Relaxed structures from a DFT study of these cases:
- an O vacancy with 2 N in place of 2 O beside it near the interface of amorphous HfO2 on amorphous In2O3
- an O vacancy near the interface of amorphous HfO2 on amorphous In2O3

They can include metastable forms and reference structures, such as a clean host or a free molecule. Learned potentials proposed many of the starting structures, and made any amorphous part.

A periodic cell (Hf40In52N2O155, charge +4), relaxed in r2SCAN:
249
Lattice="11 0 0 0 11 0 0 0 26.2338" pbc="T T T"
Hf 7.727 8.164 0.2
O 5.853 9.493 0.242
Hf 5.613 5.472 0.316
O 9.537 7.174 0.266
O 10.982 4.605 0.425
In 1.826 5.696 0.501
O 3.918 6.438 0.518
In 9.826 0.253 0.648
O 1.048 0.85 0.584
O 7.716 0.921 0.759
O 2.703 3.695 1.011
O 2.78 9.672 1.128
In 4.323 8.3 1.343
In 5.709 0.363 1.377
In 0.743 2.923 1.408
O 3.762 1.287 1.594
O 6.506 7.223 1.633
O 8.674 9.38 1.644
O 9.884 2.027 1.916
In 10.73 8.326 1.861
In 7.893 2.877 2.026
O 1.488 7.197 2.045
O 5.589 4.611 2.107
In 2.101 0.159 2.446
O 6.076 2.024 2.661
In 4.184 3.083 2.684
O 0.944 4.722 2.955
O 0.19 10.163 3.047
O 8.167 4.698 3.2
O 5.588 10.169 3.207
O 1.319 1.948 3.314
In 7.464 9.209 3.275
O 4.292 7.433 3.357
In 6.249 6.064 3.463
In 10.107 5.373 3.602
In 2.35 6.404 3.726
O 9.999 7.473 3.727
In 10.258 1.475 3.943
O 8.225 1.984 4.092
O 3.486 4.521 4.169
O 7.073 7.645 4.491
O 2.661 10.542 4.49
In 6.313 0.944 4.564
O 4.315 2.008 4.661
In 1.576 3.578 4.653
In 4.23 9.032 4.776
O 7.861 10.411 4.937
O 10.39 3.455 4.953
In 0.765 9.548 4.99
O 2.233 8.018 5.189
In 8.1 3.745 5.262
O 6.278 5.082 5.419
O 1.3 5.563 5.602
In 8.864 7.571 5.576
O 10.704 0.461 5.691
In 4.726 3.704 5.843
O 9.164 5.55 5.757
In 3.205 0.845 6.101
O 5.093 10.66 6.108
O 6.661 2.458 6.206
O 1.861 2.547 6.449
O 10.321 8.871 6.466
O 4.581 7.867 6.599
In 8.98 10.581 6.627
In 10.751 4.785 6.869
In 2.626 6.723 6.889
In 5.956 6.302 7.2
O 7.554 7.862 7.201
O 4.096 5.156 7.322
In 0.332 1.573 7.496
O 4.196 2.308 7.533
O 1.853 10.828 7.544
O 9.846 3.102 7.779
In 5.742 9.321 7.751
In 6.051 1.442 7.893
O 7.4 10.8 8.069
O 1.43 4.907 8.217
O 10.11 0.102 8.402
O 1.533 7.671 8.378
In 0.348 9.345 8.494
In 2.953 3.609 8.587
O 7.12 5.119 8.702
O 9.775 5.872 8.695
O 4.714 10.861 8.918
In 8.137 7.194 9.127
O 5.898 7.678 9.098
O 1.543 2.034 9.363
In 2.699 0.197 9.475
In 8.969 3.956 9.469
In 0.655 6.195 9.563
O 9.555 8.797 9.637
O 6.434 2.312 9.771
In 8.61 10.781 9.939
In 5.921 4.34 10.239
O 3.83 4.192 10.394
O 1.32 9.936 10.399
O 9.299 1.849 10.586
In 5.519 0.644 10.772
O 10.812 4.316 10.788
O 6.685 9.924 10.844
In 0.321 2.281 11.019
In 5.595 7.997 11.125
O 7.948 7.313 11.245
O 3.545 0.844 11.31
O 3.491 7.4 11.258
O 7.95 4.282 11.364
O 0.442 7.137 11.362
O 5.742 5.881 11.685
In 9.69 8.361 11.777
In 1.958 8.632 11.914
O 8.971 10.345 12.042
In 3.727 5.513 12.181
In 8.058 2.43 12.342
O 6.455 1.146 12.535
In 10.749 5.452 12.484
In 7.555 5.922 12.785
In 3.393 2.089 12.917
O 1.259 2.207 12.875
O 1.762 4.992 12.905
O 4.526 3.741 13.165
O 5.838 8.574 13.168
In 7.08 10.225 13.168
O 0.158 9.047 13.282
O 9.504 6.753 13.437
O 3.15 9.064 13.564
In 10.115 10.873 13.74
N 9.491 1.885 13.813
O 7.217 3.515 14.107
N 1.091 4.759 14.195
O 4.129 6.162 14.295
O 3.703 0.969 14.601
O 8.82 9.339 14.635
Hf 0.236 2.649 14.671
O 6.8 6.001 14.677
O 0.873 6.078 14.791
Hf 4.591 8.179 14.794
Hf 5.468 4.316 14.884
In 2.263 10.377 14.874
O 7 0.382 15.098
O 0.582 0.519 15.138
Hf 10.415 7.999 15.173
Hf 8.05 2.273 15.536
O 9.8 3.752 15.614
Hf 2.649 5.638 15.748
O 1.268 8.561 15.661
O 6.322 8.504 15.796
O 3.535 3.849 15.858
O 3.912 9.784 16.092
Hf 4.968 0.683 16.212
O 5.946 2.641 16.224
O 9.257 6.579 16.275
O 9.242 0.844 16.462
Hf 7.166 6.856 16.527
O 3.546 7.268 16.512
Hf 8.084 10.105 16.503
O 0.96 2.459 16.583
O 5.703 5.355 16.77
O 10.076 9.326 16.829
Hf 9.451 4.771 17.304
Hf 0.134 0.795 17.439
O 8.109 3.256 17.403
O 1.855 5.098 17.468
Hf 2.284 8.534 17.474
O 6.288 10.753 17.459
O 3.701 1.21 17.628
Hf 2.612 3.119 17.722
O 7.867 8.393 17.776
O 1.574 10.429 17.773
Hf 6.316 3.986 18.051
O 0.684 7.495 18.171
O 7.706 5.62 18.257
O 4.44 3.494 18.542
O 8.525 10.429 18.744
O 10.676 4.466 18.777
Hf 9.932 8.627 18.81
O 1.518 1.677 18.937
O 10.099 1.597 19.018
Hf 6.601 9.698 19.133
O 3.164 9.073 19.243
Hf 2.97 0.172 19.414
O 5.87 7.861 19.363
Hf 1.247 5.842 19.454
O 3.182 6.296 19.611
O 2.168 3.881 19.677
O 9.091 7.214 19.902
O 4.995 10.721 19.909
O 6.176 4.48 20.091
Hf 0.258 2.943 20.166
Hf 7.179 6.423 20.247
O 10.539 9.916 20.203
Hf 8.959 0.621 20.419
Hf 4.134 3.693 20.544
Hf 4.073 7.693 20.547
O 7.223 1.817 20.57
O 0.544 7.42 20.688
O 3.714 1.718 20.75
O 7.247 10.252 21.022
O 0.31 4.905 21.198
O 1.947 10.782 21.201
O 9.597 2.491 21.341
O 8.466 5.14 21.288
O 5.516 6.661 21.512
Hf 5.655 0.793 21.551
Hf 0.876 9.117 21.734
Hf 7.482 3.499 21.841
Hf 9.927 6.539 21.864
O 1.107 2.467 22.003
O 3.223 4.726 21.995
O 7.829 7.597 21.989
O 2.816 8.087 22.055
O 5.397 2.858 22.153
O 9.357 0.127 22.353
O 10.04 8.539 22.633
O 4.266 10.941 22.718
Hf 2.479 1.07 22.847
Hf 8.075 9.568 22.878
Hf 1.342 4.44 23.05
O 6.486 4.79 23.198
O 0.663 6.451 23.232
Hf 10.241 1.781 23.306
Hf 6.525 6.812 23.397
O 6.798 0.342 23.48
O 8.236 2.79 23.525
Hf 4.469 4.406 23.627
O 6.18 8.846 23.613
O 0.823 0.597 23.84
O 2.997 2.835 23.823
O 1.188 9.05 23.809
O 9.215 6.295 23.895
O 10.775 3.652 24.022
O 4.595 6.439 23.972
Hf 2.657 7.325 24.009
O 2.521 5.24 24.529
Hf 5.044 10.312 24.522
Hf 10.495 7.888 24.683
O 8.596 9.02 24.784
O 3.148 0.43 24.87
O 3.556 8.914 24.934
O 9.352 1.113 25.028
Hf 7.435 1.789 25.104
In 9.41 4.76 25.323
O 6.923 6.562 25.423
O 4.992 3.873 25.517
O 5.493 1.134 25.567
O 1.309 7.414 25.605
Hf 1.79 10.087 25.563
In 3.536 2.25 25.879
O 7.825 3.638 26.198
O 10.879 9.514 26.228

A periodic cell (Hf40In52N2O155, charge +4), relaxed in r2SCAN:
249
Lattice="11 0 0 0 11 0 0 0 26.2338" pbc="T T T"
O 7.771 3.727 0.002
O 10.873 9.532 0.005
Hf 7.712 8.189 0.201
Hf 5.682 5.441 0.333
O 9.525 7.186 0.265
O 5.841 9.5 0.256
O 10.981 4.625 0.456
In 1.847 5.705 0.475
O 3.967 6.409 0.499
In 9.808 0.266 0.649
O 1.042 0.856 0.595
O 7.698 0.948 0.76
O 2.695 3.707 1.018
O 2.778 9.673 1.137
In 4.308 8.279 1.314
In 5.691 0.364 1.389
In 0.738 2.932 1.423
O 3.743 1.292 1.601
O 6.546 7.207 1.645
O 8.672 9.401 1.643
O 9.881 2.033 1.92
In 10.731 8.318 1.858
In 7.884 2.877 2.035
O 1.497 7.184 2.038
O 5.586 4.598 2.13
In 2.096 0.156 2.458
O 6.064 2.022 2.667
In 4.171 3.077 2.694
O 0.944 4.713 2.994
O 0.195 10.145 3.056
O 8.165 4.69 3.211
O 5.594 10.158 3.208
O 1.309 1.939 3.327
O 4.289 7.417 3.337
In 7.468 9.186 3.272
In 6.235 6.062 3.472
In 10.102 5.358 3.609
In 2.345 6.379 3.726
O 9.981 7.458 3.715
In 10.25 1.45 3.946
O 8.223 1.965 4.076
O 3.474 4.507 4.182
In 6.315 0.921 4.542
O 7.053 7.641 4.507
O 2.667 10.511 4.488
O 4.296 1.986 4.655
In 1.568 3.555 4.684
In 4.236 9.007 4.758
O 7.879 10.394 4.925
O 10.382 3.421 4.976
In 0.771 9.525 4.997
O 2.228 7.983 5.189
In 8.1 3.728 5.253
O 6.268 5.062 5.414
In 8.857 7.541 5.571
O 10.697 0.425 5.69
O 1.296 5.524 5.652
In 4.722 3.678 5.835
O 9.168 5.525 5.762
In 3.209 0.807 6.099
O 5.118 10.64 6.086
O 6.658 2.442 6.169
O 1.856 2.5 6.468
O 10.326 8.822 6.463
O 4.574 7.833 6.582
In 8.982 10.529 6.627
In 10.74 4.747 6.897
In 2.616 6.699 6.902
In 5.939 6.264 7.191
O 7.554 7.829 7.201
O 4.07 5.119 7.321
In 0.323 1.51 7.499
O 4.211 2.26 7.505
O 1.842 10.755 7.515
In 5.756 9.261 7.723
In 6.063 1.368 7.81
O 9.845 3.044 7.806
O 7.403 10.733 8.064
O 1.374 4.778 8.298
O 10.115 0.018 8.404
O 1.49 7.55 8.415
In 0.34 9.248 8.488
In 2.946 3.532 8.56
O 7.119 5.075 8.639
O 9.77 5.818 8.711
O 4.673 10.781 8.83
In 8.121 7.131 9.118
O 5.886 7.63 9.09
O 1.532 1.953 9.362
In 2.669 0.109 9.455
In 8.957 3.918 9.468
O 6.448 2.221 9.688
In 0.629 6.068 9.653
O 9.557 8.721 9.668
In 8.627 10.692 9.955
In 5.933 4.269 10.16
O 3.885 4.059 10.351
O 1.307 9.845 10.381
In 5.531 0.547 10.618
O 9.262 1.72 10.585
O 6.706 9.883 10.821
O 10.674 4.288 10.941
In 0.262 2.278 10.97
In 5.638 7.919 11.137
O 7.903 7.219 11.227
O 3.575 0.645 11.289
O 7.848 4.154 11.275
O 3.517 7.338 11.266
O 0.498 7.018 11.441
O 5.763 5.81 11.649
In 9.661 8.228 11.778
In 1.968 8.566 11.9
In 3.772 5.423 12.105
O 8.871 10.209 12.145
In 8.002 2.352 12.299
O 6.238 1.189 12.496
O 1.885 4.538 12.542
O 1.536 2.244 12.733
In 3.853 1.914 12.842
In 10.96 5.394 12.758
In 7.574 5.749 12.774
O 4.596 3.732 13.183
O 5.791 8.604 13.161
O 0.131 8.946 13.228
In 6.969 10.274 13.169
N 1.43 3.543 13.4
O 9.453 6.667 13.382
O 3.101 9.003 13.59
N 9.483 1.823 13.711
In 10.06 10.759 13.787
O 7.256 3.629 14.037
O 4.064 6.132 14.24
O 3.786 0.908 14.591
O 0.8 6.129 14.611
Hf 0.163 2.534 14.742
O 6.761 6.083 14.651
Hf 4.577 8.137 14.791
Hf 5.431 4.412 14.898
O 8.999 9.253 14.92
In 2.285 10.384 14.862
O 0.608 0.501 15.006
Hf 10.546 7.786 15.018
O 7.091 0.403 15.053
Hf 8.016 2.336 15.462
O 9.817 3.787 15.542
Hf 2.498 5.686 15.643
O 1.153 8.699 15.727
O 3.484 3.954 15.849
O 6.236 8.496 15.85
O 5.925 2.679 16.145
O 3.883 9.77 16.125
Hf 4.972 0.702 16.249
O 9.315 6.581 16.254
O 9.311 1.046 16.405
O 3.419 7.257 16.426
Hf 7.222 6.939 16.505
O 0.961 2.422 16.601
Hf 8.237 10.238 16.612
O 5.726 5.441 16.773
O 8.073 3.32 17.326
Hf 9.459 4.789 17.274
O 10.229 9.869 17.267
O 1.72 5.131 17.39
O 6.319 10.779 17.421
Hf 2.314 8.62 17.463
Hf 0.104 0.759 17.56
O 3.719 1.296 17.619
Hf 2.578 3.183 17.691
O 8.033 8.475 17.729
O 1.722 10.532 17.795
Hf 6.31 4.062 18.042
O 0.69 7.567 18.149
O 7.738 5.673 18.247
O 4.423 3.576 18.514
O 10.629 4.508 18.794
O 8.392 10.591 18.843
Hf 10.038 8.679 18.922
O 1.513 1.726 18.99
O 10.077 1.65 19.076
Hf 6.569 9.776 19.149
O 3.222 9.122 19.236
O 5.896 7.905 19.33
Hf 2.975 0.236 19.418
Hf 1.214 5.896 19.409
O 2.147 3.958 19.638
O 3.149 6.354 19.556
O 9.049 7.287 19.947
O 5.007 10.848 19.88
O 6.172 4.532 20.074
Hf 0.246 3.002 20.179
Hf 7.178 6.475 20.237
O 10.525 10.03 20.284
Hf 8.916 0.701 20.48
Hf 4.121 3.755 20.522
Hf 4.058 7.72 20.522
O 7.204 1.896 20.619
O 0.48 7.537 20.618
O 3.702 1.793 20.767
O 7.175 10.306 21.086
O 0.305 4.988 21.183
O 1.963 10.822 21.209
O 8.453 5.199 21.308
O 9.586 2.568 21.383
O 5.506 6.708 21.486
Hf 5.636 0.867 21.57
Hf 0.877 9.18 21.763
Hf 7.469 3.571 21.877
Hf 9.904 6.605 21.868
O 1.104 2.538 22.007
O 3.205 4.777 21.978
O 7.809 7.65 22.026
O 2.795 8.131 22.023
O 5.378 2.936 22.165
O 9.306 0.2 22.414
O 10.027 8.6 22.651
O 4.256 10.992 22.728
Hf 2.463 1.125 22.849
Hf 8.054 9.619 22.904
Hf 1.326 4.502 23.032
O 6.466 4.856 23.216
O 0.689 6.536 23.182
Hf 10.226 1.852 23.333
Hf 6.469 6.877 23.389
O 6.777 0.411 23.532
O 8.215 2.865 23.566
Hf 4.447 4.449 23.62
O 6.162 8.906 23.639
O 0.8 0.651 23.823
O 2.992 2.878 23.827
O 1.189 9.104 23.823
O 9.259 6.337 23.911
O 4.544 6.498 23.911
O 10.77 3.726 24.031
Hf 2.635 7.371 23.991
O 2.502 5.281 24.524
Hf 5.022 10.361 24.535
Hf 10.486 7.935 24.689
O 8.592 9.072 24.808
O 3.123 0.468 24.872
O 3.545 8.946 24.943
O 9.345 1.201 25.065
Hf 7.408 1.832 25.117
In 9.405 4.817 25.362
O 6.901 6.607 25.405
O 4.988 3.897 25.502
O 5.465 1.166 25.602
O 1.298 7.435 25.602
Hf 1.787 10.117 25.587
In 3.53 2.281 25.884

A periodic cell (Hf40In52N2O155, charge +3, net moment 1 μB), relaxed in r2SCAN:
249
Lattice="11 0 0 0 11 0 0 0 26.2338" pbc="T T T"
O 10.874 9.527 -0.002
Hf 7.712 8.187 0.201
O 5.845 9.501 0.238
Hf 5.653 5.463 0.328
O 9.524 7.18 0.257
O 10.985 4.623 0.442
In 1.84 5.711 0.491
O 3.949 6.436 0.495
In 9.814 0.264 0.648
O 1.046 0.852 0.584
O 7.703 0.937 0.753
O 2.696 3.71 1.009
O 2.786 9.674 1.128
In 4.325 8.293 1.346
In 5.695 0.366 1.381
In 0.741 2.935 1.422
O 3.744 1.294 1.591
O 6.525 7.214 1.634
O 8.672 9.395 1.636
O 9.883 2.033 1.907
In 10.729 8.321 1.865
In 7.888 2.883 2.032
O 1.495 7.192 2.044
O 5.579 4.609 2.116
In 2.099 0.155 2.455
O 6.065 2.027 2.65
In 4.172 3.079 2.692
O 0.945 4.714 2.977
O 0.195 10.149 3.049
O 8.161 4.698 3.2
O 5.59 10.148 3.178
O 1.31 1.941 3.313
O 4.288 7.414 3.346
In 7.474 9.198 3.276
In 6.242 6.059 3.472
In 10.104 5.356 3.613
In 2.34 6.386 3.737
O 9.971 7.455 3.704
In 10.247 1.454 3.939
O 8.221 1.976 4.061
O 3.474 4.509 4.174
In 6.311 0.928 4.538
O 7.056 7.645 4.497
O 2.67 10.516 4.474
O 4.304 1.987 4.643
In 1.568 3.557 4.675
In 4.232 9.004 4.77
O 7.879 10.414 4.915
O 10.381 3.428 4.952
In 0.777 9.544 5.007
O 2.225 7.991 5.196
In 8.103 3.729 5.257
O 6.271 5.063 5.408
O 1.292 5.53 5.636
In 8.858 7.545 5.571
O 10.694 0.431 5.681
In 4.721 3.681 5.833
O 9.172 5.528 5.754
In 3.216 0.807 6.098
O 5.115 10.631 6.066
O 6.663 2.443 6.162
O 1.862 2.498 6.449
O 10.323 8.827 6.457
O 4.572 7.83 6.587
In 8.98 10.534 6.627
In 10.742 4.757 6.899
In 2.612 6.697 6.911
In 5.939 6.264 7.196
O 7.552 7.831 7.197
O 4.073 5.119 7.319
In 0.329 1.516 7.494
O 4.22 2.265 7.495
O 1.84 10.752 7.5
In 5.754 9.265 7.724
In 6.077 1.385 7.819
O 9.844 3.049 7.785
O 7.399 10.736 8.065
O 1.392 4.796 8.279
O 10.117 0.026 8.4
O 1.494 7.557 8.424
In 0.335 9.251 8.487
In 2.957 3.535 8.564
O 7.126 5.077 8.641
O 9.777 5.82 8.709
O 4.673 10.79 8.823
In 8.125 7.132 9.118
O 5.89 7.632 9.093
O 1.55 1.963 9.348
In 2.666 0.109 9.448
In 8.968 3.91 9.471
O 6.448 2.232 9.702
In 0.636 6.065 9.655
O 9.551 8.73 9.667
In 8.624 10.707 9.954
In 5.943 4.28 10.167
O 3.89 4.069 10.358
O 1.3 9.853 10.382
In 5.522 0.556 10.617
O 9.254 1.734 10.586
O 6.686 9.886 10.844
O 10.697 4.286 10.931
In 0.28 2.263 10.973
In 5.636 7.926 11.139
O 7.904 7.231 11.231
O 3.567 0.637 11.298
O 7.861 4.17 11.294
O 3.519 7.343 11.271
O 0.498 7.024 11.447
O 5.763 5.817 11.663
In 9.666 8.239 11.772
In 1.969 8.574 11.892
In 3.771 5.425 12.103
O 8.864 10.213 12.153
In 8 2.354 12.297
O 6.224 1.199 12.506
O 1.885 4.553 12.56
In 3.861 1.912 12.843
O 1.547 2.259 12.776
In 10.949 5.392 12.752
In 7.58 5.765 12.774
O 4.587 3.736 13.197
O 5.793 8.595 13.181
O 0.133 8.958 13.237
In 6.956 10.279 13.156
N 1.434 3.567 13.429
O 9.456 6.685 13.39
O 3.098 8.996 13.595
N 9.465 1.821 13.733
In 10.054 10.761 13.79
O 7.244 3.62 14.053
O 4.068 6.13 14.25
O 3.784 0.904 14.597
O 0.795 6.131 14.62
Hf 0.157 2.534 14.74
O 6.772 6.078 14.661
Hf 4.572 8.133 14.794
Hf 5.435 4.41 14.899
O 8.998 9.253 14.937
In 2.277 10.385 14.852
O 0.598 0.5 15.032
Hf 10.543 7.785 15.014
O 7.077 0.401 15.067
Hf 8.011 2.328 15.466
O 9.818 3.79 15.55
Hf 2.495 5.677 15.638
O 1.148 8.703 15.732
O 3.484 3.946 15.858
O 6.221 8.487 15.873
O 3.869 9.767 16.131
Hf 4.971 0.698 16.249
O 5.92 2.677 16.163
O 9.316 6.584 16.265
O 9.3 1.041 16.422
O 3.411 7.248 16.431
Hf 7.22 6.935 16.511
O 0.957 2.429 16.604
Hf 8.233 10.238 16.616
O 5.722 5.44 16.78
O 8.074 3.32 17.332
Hf 9.46 4.789 17.275
O 10.227 9.868 17.276
O 1.722 5.129 17.394
O 6.308 10.767 17.426
Hf 2.315 8.62 17.456
Hf 0.105 0.757 17.552
O 3.718 1.291 17.624
Hf 2.579 3.18 17.689
O 8.032 8.474 17.743
O 1.718 10.528 17.806
Hf 6.308 4.056 18.04
O 0.693 7.562 18.153
O 7.735 5.669 18.253
O 4.422 3.57 18.519
O 10.63 4.505 18.797
O 8.383 10.599 18.841
Hf 10.041 8.67 18.918
O 1.514 1.722 18.99
O 10.08 1.644 19.075
Hf 6.568 9.767 19.149
O 3.221 9.113 19.237
O 5.895 7.896 19.333
Hf 2.975 0.231 19.416
Hf 1.218 5.891 19.407
O 2.147 3.953 19.64
O 3.154 6.341 19.566
O 9.055 7.273 19.946
O 5.005 10.838 19.885
O 6.172 4.526 20.078
Hf 0.248 2.997 20.176
Hf 7.179 6.468 20.237
O 10.518 10.02 20.286
Hf 8.918 0.697 20.476
Hf 4.12 3.749 20.523
Hf 4.059 7.714 20.524
O 7.203 1.89 20.617
O 0.485 7.532 20.622
O 3.7 1.788 20.77
O 7.175 10.299 21.084
O 0.308 4.985 21.183
O 1.961 10.816 21.207
O 8.454 5.192 21.308
O 9.587 2.564 21.378
O 5.508 6.703 21.49
Hf 5.638 0.858 21.572
Hf 0.877 9.175 21.764
Hf 7.468 3.564 21.873
Hf 9.906 6.599 21.866
O 1.105 2.535 22.005
O 3.207 4.774 21.979
O 7.811 7.646 22.02
O 2.797 8.123 22.026
O 5.379 2.928 22.166
O 9.307 0.195 22.41
O 10.027 8.595 22.65
O 4.255 10.985 22.724
Hf 2.467 1.121 22.846
Hf 8.054 9.615 22.9
Hf 1.328 4.498 23.033
O 6.469 4.849 23.212
O 0.685 6.529 23.186
Hf 10.227 1.847 23.329
Hf 6.479 6.869 23.39
O 6.777 0.401 23.524
O 8.216 2.852 23.557
Hf 4.45 4.445 23.619
O 6.161 8.899 23.63
O 0.801 0.645 23.815
O 2.992 2.875 23.824
O 1.188 9.098 23.821
O 9.251 6.334 23.904
O 4.553 6.491 23.922
O 10.767 3.722 24.024
Hf 2.638 7.365 23.997
O 2.505 5.277 24.521
Hf 5.025 10.354 24.534
Hf 10.486 7.931 24.689
O 8.588 9.065 24.804
O 3.125 0.467 24.867
O 3.545 8.948 24.928
O 9.35 1.19 25.057
Hf 7.415 1.828 25.119
In 9.403 4.818 25.359
O 6.906 6.598 25.404
O 4.987 3.901 25.502
O 5.469 1.168 25.592
O 1.298 7.431 25.601
Hf 1.79 10.114 25.586
In 3.531 2.279 25.882
O 7.788 3.705 26.223

A periodic cell (Hf40In52N2O155, charge +4), relaxed in r2SCAN:
249
Lattice="11 0 0 0 11 0 0 0 26.2338" pbc="T T T"
O 7.76 3.731 0.008
Hf 7.712 8.175 0.193
Hf 5.705 5.43 0.325
O 9.528 7.18 0.253
O 5.833 9.488 0.263
O 10.983 4.616 0.432
In 1.854 5.691 0.446
O 3.98 6.394 0.476
O 1.027 0.856 0.596
In 9.806 0.255 0.664
O 7.691 0.944 0.771
O 2.689 3.702 1.014
O 2.763 9.677 1.123
In 4.276 8.268 1.29
In 5.682 0.357 1.399
In 0.727 2.931 1.419
O 3.737 1.292 1.602
O 6.56 7.17 1.62
O 8.666 9.394 1.635
In 10.737 8.304 1.836
O 9.868 2.033 1.929
In 7.87 2.874 2.04
O 1.51 7.17 2.009
O 5.586 4.588 2.125
In 2.085 0.156 2.453
O 6.055 2.012 2.68
In 4.169 3.074 2.695
O 0.916 4.696 2.979
O 0.185 10.137 3.027
O 8.159 4.689 3.206
O 5.58 10.162 3.224
O 1.295 1.935 3.325
O 4.287 7.422 3.323
In 7.46 9.205 3.267
In 6.222 6.065 3.461
In 10.091 5.366 3.607
In 2.338 6.375 3.71
O 10.013 7.469 3.718
In 10.234 1.462 3.953
O 8.205 1.976 4.092
O 3.468 4.506 4.171
O 7.07 7.637 4.475
O 2.64 10.521 4.495
In 6.298 0.926 4.573
O 4.291 1.99 4.668
In 1.563 3.555 4.669
In 4.213 9.015 4.755
O 7.862 10.406 4.923
O 10.375 3.405 5.014
In 0.74 9.507 4.965
In 8.068 3.738 5.248
O 2.215 7.986 5.166
O 6.256 5.074 5.414
O 1.28 5.539 5.601
In 8.854 7.544 5.566
O 10.676 0.416 5.683
O 9.158 5.524 5.734
In 4.719 3.682 5.843
In 3.193 0.816 6.112
O 5.079 10.645 6.109
O 6.652 2.443 6.216
O 1.844 2.517 6.463
O 10.311 8.833 6.457
O 4.546 7.853 6.581
In 8.952 10.527 6.635
In 10.738 4.747 6.865
In 2.588 6.701 6.887
In 5.913 6.292 7.194
O 7.527 7.861 7.17
O 4.062 5.135 7.306
In 0.305 1.515 7.466
O 4.19 2.286 7.522
O 1.83 10.806 7.553
In 5.695 9.299 7.756
In 6.035 1.402 7.893
O 9.893 3.083 7.898
O 7.371 10.751 8.065
O 1.393 4.87 8.226
O 10.088 0.039 8.403
O 1.502 7.609 8.398
In 2.93 3.587 8.547
In 0.348 9.297 8.48
O 9.739 5.909 8.602
O 7.06 5.075 8.667
O 4.644 10.826 8.905
In 8.1 7.205 9.085
O 5.868 7.638 9.071
O 1.527 2.012 9.354
In 8.887 4.078 9.425
In 2.65 0.171 9.508
In 0.588 6.134 9.591
O 9.587 8.715 9.659
O 6.346 2.227 9.787
In 8.586 10.665 9.963
In 5.883 4.262 10.229
O 3.791 4.14 10.374
O 1.313 9.859 10.391
O 9.207 1.687 10.595
In 5.468 0.543 10.761
In 0.127 2.413 10.773
O 10.681 4.459 10.805
O 6.664 9.868 10.767
In 5.656 7.933 11.137
O 7.914 7.202 11.188
O 7.853 4.148 11.288
O 3.545 7.352 11.256
O 3.494 0.802 11.357
O 0.598 6.973 11.451
O 5.773 5.834 11.659
In 9.689 8.147 11.758
In 1.985 8.57 11.89
In 3.773 5.447 12.123
O 8.86 10.117 12.094
In 7.987 2.336 12.298
O 6.335 1.086 12.57
O 0.581 3.032 12.799
In 0.089 5.371 12.78
In 7.604 5.748 12.768
In 3.663 2.04 12.972
O 4.765 3.726 13.085
O 5.826 8.588 13.177
O 0.109 8.864 13.216
O 2.087 4.607 13.337
O 9.493 6.581 13.337
In 7.046 10.222 13.271
N 1.826 3.215 13.501
O 3.118 8.916 13.587
In 10.095 10.725 13.649
N 9.318 1.709 13.79
O 0.945 0.613 14.017
O 7.295 3.605 14.091
O 4.151 6.094 14.235
O 3.94 0.817 14.557
O 6.816 6.063 14.664
O 0.776 6.272 14.674
Hf 0.083 2.355 14.768
Hf 4.582 8.088 14.783
In 2.347 10.398 14.785
Hf 5.478 4.386 14.879
O 8.964 9.301 14.885
Hf 10.56 7.852 15.041
O 7.079 0.393 15.179
Hf 8.013 2.275 15.458
O 9.972 3.83 15.533
Hf 2.488 5.574 15.523
O 1.106 8.914 15.725
O 3.523 3.841 15.777
O 6.224 8.467 15.864
O 3.846 9.724 16.143
O 5.939 2.65 16.192
Hf 5.014 0.676 16.265
O 9.529 1.042 16.302
O 9.31 6.619 16.261
O 3.326 7.189 16.33
O 1.107 2.021 16.506
Hf 7.225 6.924 16.517
Hf 8.253 10.231 16.647
O 5.731 5.413 16.765
Hf 9.496 4.801 17.231
O 8.129 3.315 17.288
O 1.714 4.981 17.286
O 10.207 9.825 17.3
Hf 2.361 8.63 17.397
O 6.268 10.669 17.434
Hf 2.602 3.09 17.639
Hf 0.074 0.698 17.726
O 3.731 1.218 17.651
O 8.043 8.491 17.77
O 1.672 10.466 17.94
Hf 6.331 4.025 18.013
O 0.737 7.483 18.038
O 7.744 5.651 18.238
O 4.428 3.531 18.477
O 10.646 4.503 18.768
O 8.33 10.774 18.774
Hf 10.136 8.568 18.91
O 1.509 1.714 19.026
O 10.048 1.722 19.113
O 3.278 9.075 19.186
Hf 6.602 9.755 19.168
Hf 1.258 5.85 19.33
O 5.92 7.875 19.323
Hf 2.999 0.199 19.432
O 3.19 6.302 19.508
O 2.166 3.934 19.597
O 9.063 7.252 19.938
O 5.021 10.791 19.928
O 6.175 4.502 20.051
Hf 0.257 3.017 20.195
Hf 7.185 6.44 20.216
O 10.516 10.015 20.215
Hf 8.905 0.716 20.49
Hf 4.128 3.74 20.489
O 0.494 7.54 20.519
Hf 4.072 7.683 20.485
O 7.203 1.899 20.645
O 3.725 1.777 20.762
O 7.228 10.306 21.08
O 0.333 4.989 21.15
O 1.961 10.804 21.218
O 8.463 5.182 21.307
O 9.59 2.57 21.416
O 5.514 6.674 21.465
Hf 5.643 0.861 21.585
Hf 0.889 9.158 21.733
Hf 9.918 6.585 21.843
Hf 7.475 3.564 21.898
O 1.117 2.529 22.009
O 3.212 4.756 21.954
O 7.812 7.641 22.011
O 2.796 8.116 21.982
O 5.381 2.935 22.172
O 9.339 0.183 22.417
O 10.039 8.58 22.613
O 4.257 10.991 22.74
Hf 2.47 1.121 22.857
Hf 8.075 9.605 22.892
Hf 1.342 4.497 23.014
O 0.716 6.545 23.125
O 6.476 4.857 23.22
Hf 10.232 1.844 23.349
Hf 6.46 6.881 23.366
O 6.784 0.414 23.528
O 8.226 2.874 23.593
Hf 4.455 4.443 23.6
O 6.17 8.911 23.628
O 2.997 2.876 23.823
O 1.191 9.107 23.796
O 0.815 0.657 23.854
O 9.294 6.323 23.893
O 4.536 6.501 23.875
O 10.784 3.727 24.016
Hf 2.636 7.371 23.964
O 2.506 5.281 24.503
Hf 5.026 10.354 24.54
Hf 10.489 7.928 24.67
O 8.602 9.055 24.794
O 3.133 0.472 24.881
O 3.539 8.946 24.93
O 9.344 1.191 25.077
Hf 7.408 1.824 25.127
In 9.402 4.801 25.343
O 6.905 6.604 25.377
O 4.991 3.894 25.488
O 5.47 1.157 25.608
O 1.293 7.417 25.573
Hf 1.776 10.129 25.566
In 3.537 2.286 25.882
O 10.873 9.526 26.224
